Relaxed point defects in NbN (P-6m2)

Each is one defect in a periodic cell, named by the atoms that it adds and removes. Nearby atoms may have rearranged, and its site needn't be the most stable one. Unless it was free, the lattice is the bulk crystal's, which may come from another functional.

Sb in place of one N atom (N31Nb32Sb), relaxed in r2SCAN:
64
Lattice="-1.4764 7.6718 -5.753 7.3822 2.5573 -5.753 1.4764 -7.6718 -5.753" pbc="T T T"
Nb 7.386 2.373 -14.264
N 7.373 -0.821 -12.973
N 2.994 1.692 -12.985
N 4.415 -0.844 -12.941
N 5.879 1.685 -12.917
N 4.398 4.255 -12.916
N 5.897 6.85 -12.916
Nb 7.218 -2.462 -11.622
Nb 2.945 0.005 -11.509
Nb 5.88 0.023 -11.501
Nb 4.455 2.563 -11.501
Nb 5.916 5.109 -11.485
N 5.852 -3.38 -10.068
N 1.478 -0.908 -10.068
N 4.396 -0.833 -10.068
N 7.33 -0.821 -10.068
Sb -0.003 1.706 -10.068
N 3.001 1.731 -10.068
N 5.907 1.712 -10.068
N 1.522 4.289 -10.068
N 4.443 4.269 -10.068
N 2.948 6.822 -10.068
N 5.906 6.804 -10.068
N 4.429 9.323 -10.068
Nb 5.916 5.109 -8.651
Nb 5.913 -5.112 -8.636
Nb 1.484 -2.582 -8.634
Nb 4.397 -2.547 -8.635
Nb 2.945 0.005 -8.627
Nb 5.88 0.023 -8.635
Nb 4.455 2.563 -8.634
Nb 2.964 5.138 -8.632
Nb 4.415 7.65 -8.632
Nb 7.218 -2.462 -8.513
Nb 1.638 2.646 -8.511
N 2.957 -3.377 -7.219
N 1.508 -0.882 -7.15
N 4.415 -0.844 -7.195
N 2.994 1.692 -7.15
N 5.879 1.685 -7.219
N 1.481 4.295 -7.164
N 4.398 4.255 -7.22
N 0.032 6.79 -7.232
N 0.006 1.702 -7.116
Nb 3.114 -5.025 -5.872
Nb 7.386 2.373 -5.872
Nb 4.441 -2.534 -5.75
Nb 5.891 -0.022 -5.75
Nb 1.478 -2.565 -5.747
Nb 0.009 0.002 -5.73
Nb 2.959 -0.003 -5.745
Nb 1.479 2.549 -5.73
Nb 4.437 2.56 -5.747
Nb 0.008 5.09 -5.748
Nb 2.92 5.125 -5.748
N 1.49 -0.866 -4.315
N 0.009 1.7 -4.315
N 2.972 1.7 -4.315
N 1.471 4.258 -4.315
Nb 1.478 -2.565 -2.883
Nb 0.009 0.002 -2.9
Nb 2.959 -0.003 -2.884
Nb 1.479 2.549 -2.9
N 0.006 1.702 -1.513
